Relaxed structures from a DFT study of the etch step (*Ge)2GeF2 + HF(g) → (*Ge)GeF3 + *GeH (HF breaking the Ge-Ge back bond; once the site has reacted with 1 F2) on Si0.5Ge0.5(100)-(2×1), with one F on each dimer atom

They can include metastable forms and reference structures, such as a clean host or a free molecule. Learned potentials proposed many of the starting structures, and made any amorphous part.

A slab (F11Ge28H17Si28), relaxed in r2SCAN+rVV10 with the first 32 atoms held:
84
Lattice="11.0667 0 0 0 11.0667 0 0 0 25" pbc="T T F"
H 3.598 0.842 6.015
H 9.121 0.841 6.005
H 4.704 1.916 6.021
H 10.257 1.954 6.036
H 0.807 3.582 6.037
H 6.372 3.599 6.016
H 1.93 4.685 6.029
H 7.483 4.721 6.046
H 9.133 6.326 6.044
H 3.584 6.371 6
H 4.724 7.489 6.036
H 10.237 7.505 6.044
H 0.831 9.102 6.049
H 6.342 9.119 6.042
H 1.928 10.234 6.016
H 7.467 10.225 6.018
Ge 2.767 0 6.959
Ge 8.3 0 6.959
Si 0 2.767 6.959
Ge 5.533 2.767 6.959
Ge 2.767 5.533 6.959
Si 8.3 5.533 6.959
Si 0 8.3 6.959
Si 5.533 8.3 6.959
Si 1.383 1.383 8.343
Ge 6.917 1.383 8.343
Si 4.15 4.15 8.343
Ge 9.683 4.15 8.343
Si 1.383 6.917 8.343
Si 6.917 6.917 8.343
Ge 4.15 9.683 8.343
Ge 9.683 9.683 8.343
Si 2.744 2.796 9.673
Si 0.037 5.518 9.699
Ge 5.533 5.532 9.726
Ge 2.747 8.286 9.739
Si 8.269 8.289 9.684
Si 5.541 11.065 9.711
Ge 11.065 0.043 9.771
Ge 8.332 2.739 9.786
Ge 4.143 1.405 11.033
Ge 9.658 6.891 11.022
Si 1.363 4.12 11.084
Si 6.933 4.155 11.07
Si 1.402 9.702 11.077
Ge 6.914 9.676 11.113
Si 9.703 1.398 11.23
Ge 4.154 6.925 11.206
Si 2.776 0 12.387
Si 8.251 5.522 12.402
Ge 11.056 8.32 12.4
Si 0.051 2.775 12.537
Ge 5.575 2.799 12.452
Ge 2.701 5.478 12.557
Si 5.544 8.348 12.573
Ge 8.319 11.036 12.61
Si 1.412 1.291 13.819
Ge 9.698 4.257 13.842
Si 6.951 6.904 13.804
Si 4.115 9.761 13.837
Ge 4.159 4.109 13.935
Ge 1.321 6.949 13.937
Si 9.772 9.649 13.918
Ge 6.805 1.337 13.982
Ge 8.828 7.766 15.04
Ge 3.232 2.177 15.105
Ge 2.255 8.889 15.067
Si 0.491 10.607 15.098
Si 4.956 0.424 15.178
Ge 8.487 2.62 15.185
Si 5.55 5.596 15.153
Si 10.568 6.037 15.16
F 9.83 1.469 15.273
F 4.636 6.577 16.005
F 6.448 4.751 16.158
F 7.925 10.656 16.18
H 7.999 9.826 16.627
F 0.27 10.876 16.649
F 5.211 0.009 16.69
F 2.74 2.601 16.722
F 10.882 5.624 16.663
F 8.303 8.223 16.688
F 2.673 8.554 16.725
F 8.293 2.948 16.858

A slab (F11Ge28H17Si28), relaxed in r2SCAN+rVV10 with the first 32 atoms held:
84
Lattice="11.0667 0 0 0 11.0667 0 0 0 25" pbc="T T F"
H 3.598 0.842 6.015
H 9.121 0.841 6.005
H 4.704 1.916 6.021
H 10.257 1.954 6.036
H 0.807 3.582 6.037
H 6.372 3.599 6.016
H 1.93 4.685 6.029
H 7.483 4.721 6.046
H 9.133 6.326 6.044
H 3.584 6.371 6
H 4.724 7.489 6.036
H 10.237 7.505 6.044
H 0.831 9.102 6.049
H 6.342 9.119 6.042
H 1.928 10.234 6.016
H 7.467 10.225 6.018
Ge 2.767 0 6.959
Ge 8.3 0 6.959
Si 0 2.767 6.959
Ge 5.533 2.767 6.959
Ge 2.767 5.533 6.959
Si 8.3 5.533 6.959
Si 0 8.3 6.959
Si 5.533 8.3 6.959
Si 1.383 1.383 8.343
Ge 6.917 1.383 8.343
Si 4.15 4.15 8.343
Ge 9.683 4.15 8.343
Si 1.383 6.917 8.343
Si 6.917 6.917 8.343
Ge 4.15 9.683 8.343
Ge 9.683 9.683 8.343
Si 2.741 2.797 9.671
Si 0.037 5.52 9.7
Ge 5.534 5.532 9.724
Ge 2.744 8.287 9.741
Si 8.27 8.287 9.683
Si 5.544 11.063 9.71
Ge 0 0.042 9.771
Ge 8.332 2.738 9.787
Ge 4.139 1.402 11.023
Ge 9.659 6.891 11.025
Si 1.364 4.122 11.086
Si 6.935 4.157 11.068
Si 1.395 9.699 11.083
Ge 6.916 9.671 11.114
Si 9.706 1.398 11.23
Ge 4.156 6.926 11.205
Ge 5.564 2.803 12.436
Si 8.247 5.528 12.403
Ge 11.045 8.322 12.415
Si 2.78 11.064 12.383
Si 0.052 2.777 12.54
Ge 2.703 5.483 12.558
Si 5.545 8.344 12.577
Ge 8.329 11.025 12.607
Si 1.423 1.293 13.812
Ge 9.71 4.281 13.842
Si 6.963 6.918 13.811
Si 4.119 9.763 13.838
Ge 6.803 1.337 13.947
Ge 4.165 4.117 13.936
Ge 1.323 6.953 13.939
Si 9.768 9.645 13.949
Ge 3.241 2.18 15.098
Ge 8.483 2.619 15.139
Ge 8.811 7.779 15.103
Ge 2.26 8.891 15.071
Si 0.499 10.616 15.096
Si 4.967 0.431 15.165
F 9.858 1.486 15.159
Si 5.624 5.542 15.151
Si 10.566 6.062 15.165
F 6.602 4.603 16.003
F 4.79 6.429 16.165
F 8.083 10.9 16.392
F 0.261 10.921 16.642
F 5.257 0.039 16.679
F 2.749 2.587 16.721
F 10.891 5.618 16.659
F 8.295 8.055 16.744
F 2.701 8.532 16.718
F 8.305 2.692 16.861
H 8.354 0.353 17.113

A slab (F11Ge28H17Si28), relaxed in r2SCAN+rVV10 with the first 32 atoms held:
84
Lattice="11.0667 0 0 0 11.0667 0 0 0 25" pbc="T T F"
H 3.598 0.842 6.015
H 9.121 0.841 6.005
H 4.704 1.916 6.021
H 10.257 1.954 6.036
H 0.807 3.582 6.037
H 6.372 3.599 6.016
H 1.93 4.685 6.029
H 7.483 4.721 6.046
H 9.133 6.326 6.044
H 3.584 6.371 6
H 4.724 7.489 6.036
H 10.237 7.505 6.044
H 0.831 9.102 6.049
H 6.342 9.119 6.042
H 1.928 10.234 6.016
H 7.467 10.225 6.018
Ge 2.767 0 6.959
Ge 8.3 0 6.959
Si 0 2.767 6.959
Ge 5.533 2.767 6.959
Ge 2.767 5.533 6.959
Si 8.3 5.533 6.959
Si 0 8.3 6.959
Si 5.533 8.3 6.959
Si 1.383 1.383 8.343
Ge 6.917 1.383 8.343
Si 4.15 4.15 8.343
Ge 9.683 4.15 8.343
Si 1.383 6.917 8.343
Si 6.917 6.917 8.343
Ge 4.15 9.683 8.343
Ge 9.683 9.683 8.343
Si 2.738 2.799 9.672
Si 0.036 5.52 9.702
Ge 5.533 5.532 9.725
Ge 2.745 8.284 9.739
Si 8.272 8.283 9.686
Si 5.543 11.064 9.708
Ge 0.001 0.044 9.771
Ge 8.333 2.74 9.785
Ge 4.133 1.398 11.02
Ge 9.653 6.881 11.035
Si 1.362 4.124 11.09
Si 6.939 4.159 11.068
Si 1.394 9.694 11.077
Ge 6.918 9.676 11.107
Si 9.715 1.411 11.229
Ge 4.148 6.92 11.206
Ge 5.555 2.808 12.426
Si 8.255 5.505 12.425
Ge 11.052 8.315 12.409
Si 2.773 11.059 12.38
Si 0.055 2.789 12.556
Ge 2.692 5.481 12.572
Si 5.545 8.34 12.56
Ge 8.333 11.04 12.59
Si 1.429 1.301 13.817
Si 6.96 6.919 13.796
Si 4.115 9.747 13.822
Ge 6.812 1.359 13.928
Ge 4.175 4.123 13.942
Ge 9.717 4.266 13.895
Si 9.78 9.664 13.919
Ge 1.305 6.947 13.958
Si 5.009 0.397 15.135
Ge 3.289 2.146 15.067
Ge 8.795 7.818 15.071
Ge 2.257 8.891 15.066
Si 0.508 10.622 15.095
Ge 8.476 2.611 15.186
Si 5.567 5.621 15.154
Si 10.537 6.089 15.205
F 9.647 1.289 15.298
F 4.627 6.586 15.995
F 0.486 3.267 16.054
F 6.459 4.779 16.166
H 1.242 3.031 16.574
F 0.321 10.927 16.645
F 5.376 11.058 16.629
F 2.771 2.525 16.737
F 10.831 5.816 16.74
F 8.239 8.231 16.672
F 2.685 8.579 16.726
F 8.227 2.898 16.859

A slab (F11Ge28H17Si28), relaxed in r2SCAN+rVV10 with the first 32 atoms held:
84
Lattice="11.0667 0 0 0 11.0667 0 0 0 25" pbc="T T F"
H 3.598 0.842 6.015
H 9.121 0.841 6.005
H 4.704 1.916 6.021
H 10.257 1.954 6.036
H 0.807 3.582 6.037
H 6.372 3.599 6.016
H 1.93 4.685 6.029
H 7.483 4.721 6.046
H 9.133 6.326 6.044
H 3.584 6.371 6
H 4.724 7.489 6.036
H 10.237 7.505 6.044
H 0.831 9.102 6.049
H 6.342 9.119 6.042
H 1.928 10.234 6.016
H 7.467 10.225 6.018
Ge 2.767 0 6.959
Ge 8.3 0 6.959
Si 0 2.767 6.959
Ge 5.533 2.767 6.959
Ge 2.767 5.533 6.959
Si 8.3 5.533 6.959
Si 0 8.3 6.959
Si 5.533 8.3 6.959
Si 1.383 1.383 8.343
Ge 6.917 1.383 8.343
Si 4.15 4.15 8.343
Ge 9.683 4.15 8.343
Si 1.383 6.917 8.343
Si 6.917 6.917 8.343
Ge 4.15 9.683 8.343
Ge 9.683 9.683 8.343
Si 2.732 2.801 9.655
Si 0.034 5.519 9.707
Ge 5.534 5.537 9.718
Ge 2.746 8.286 9.742
Si 8.271 8.28 9.704
Si 5.543 11.059 9.711
Ge 0.003 0.043 9.766
Ge 8.335 2.742 9.785
Ge 4.094 1.381 10.994
Si 1.389 4.138 11.083
Si 6.906 4.137 11.059
Ge 9.64 6.851 11.064
Si 1.386 9.693 11.079
Ge 6.934 9.696 11.132
Si 9.728 1.415 11.221
Ge 4.167 6.93 11.204
Ge 5.496 2.786 12.378
Ge 11.043 8.318 12.409
Si 2.757 11.06 12.392
Si 0.101 2.773 12.528
Si 8.196 5.471 12.45
Ge 8.352 0.016 12.615
Ge 2.728 5.489 12.571
Si 5.56 8.344 12.573
Ge 9.798 4.296 13.827
Si 6.952 6.911 13.838
Si 4.145 9.781 13.821
Si 1.442 1.31 13.86
Ge 6.791 1.404 13.879
Ge 4.184 4.106 13.943
Ge 1.375 7.001 13.932
Si 9.786 9.676 13.926
H 7.436 2.516 14.718
Si 5.027 0.439 15.125
Ge 3.286 2.174 15.138
Si 10.609 6.136 15.128
Ge 8.818 7.818 15.07
Ge 2.305 8.925 15.071
Si 0.516 10.612 15.113
Si 5.594 5.563 15.189
F 9.322 1.147 15.494
Ge 9.544 2.862 15.777
F 4.66 6.494 16.071
F 6.524 4.709 16.151
F 0.143 2.807 16.259
F 10.853 5.665 16.631
F 5.424 11.065 16.601
F 8.306 8.181 16.695
F 2.714 8.568 16.724
F 0.287 10.894 16.659
F 2.919 2.569 16.787
F 8.65 3.147 17.199

A slab (F11Ge28H17Si28), relaxed in r2SCAN+rVV10 with the first 32 atoms held:
84
Lattice="11.0667 0 0 0 11.0667 0 0 0 25" pbc="T T F"
H 3.598 0.842 6.015
H 9.121 0.841 6.006
H 4.704 1.916 6.021
H 10.257 1.954 6.036
H 0.807 3.582 6.037
H 6.372 3.599 6.017
H 1.93 4.685 6.029
H 7.483 4.721 6.046
H 9.133 6.326 6.044
H 3.584 6.371 6
H 4.724 7.488 6.036
H 10.237 7.505 6.044
H 0.831 9.102 6.049
H 6.342 9.119 6.042
H 1.928 10.234 6.017
H 7.467 10.225 6.018
Ge 2.767 0 6.959
Ge 8.3 0 6.959
Si 0 2.767 6.959
Ge 5.533 2.767 6.959
Ge 2.767 5.533 6.959
Si 8.3 5.533 6.959
Si 0 8.3 6.959
Si 5.533 8.3 6.959
Si 1.383 1.383 8.343
Ge 6.917 1.383 8.343
Si 4.15 4.15 8.343
Ge 9.683 4.15 8.343
Si 1.383 6.917 8.343
Si 6.917 6.917 8.343
Ge 4.15 9.683 8.343
Ge 9.683 9.683 8.343
Si 5.542 0.001 9.718
Si 2.749 2.794 9.689
Si 0.043 5.518 9.701
Ge 5.528 5.53 9.72
Ge 2.744 8.284 9.743
Si 8.267 8.297 9.668
Ge -0.001 0.038 9.765
Ge 8.33 2.736 9.785
Ge 9.678 6.933 10.992
Ge 4.172 1.417 11.066
Si 1.351 4.106 11.102
Si 6.958 4.185 11.059
Si 1.403 9.709 11.08
Ge 6.899 9.652 11.108
Si 9.7 1.384 11.221
Ge 4.143 6.907 11.206
Si 8.277 5.583 12.348
Si 2.772 0.006 12.392
Ge 11.057 8.334 12.416
Ge 5.604 2.868 12.482
Si 0.018 2.757 12.551
Ge 2.698 5.462 12.573
Si 5.532 8.318 12.575
Ge 8.336 10.99 12.585
Si 1.396 1.285 13.829
Ge 9.651 4.263 13.783
Si 6.963 6.897 13.797
Si 4.057 9.693 13.82
Ge 6.769 1.256 13.915
Ge 1.271 6.903 13.941
Ge 4.163 4.119 13.987
Si 9.76 9.629 13.964
H 8.53 3.543 14.544
Si 4.912 0.354 15.113
Ge 3.229 2.152 15.105
Ge 8.791 7.76 15.108
Ge 2.214 8.83 15.07
Si 0.497 10.593 15.114
Si 5.618 5.568 15.186
Si 10.507 6 15.156
F 9.921 1.775 15.486
Ge 8.223 1.532 15.848
F 6.538 4.682 16.132
F 4.744 6.542 16.083
F 8.322 10.949 16.374
F 5.339 0.008 16.608
F 10.861 5.561 16.642
F 2.777 2.537 16.741
F 8.245 8.064 16.729
F 2.674 8.521 16.719
F 0.294 10.898 16.659
F 7.976 2.466 17.252
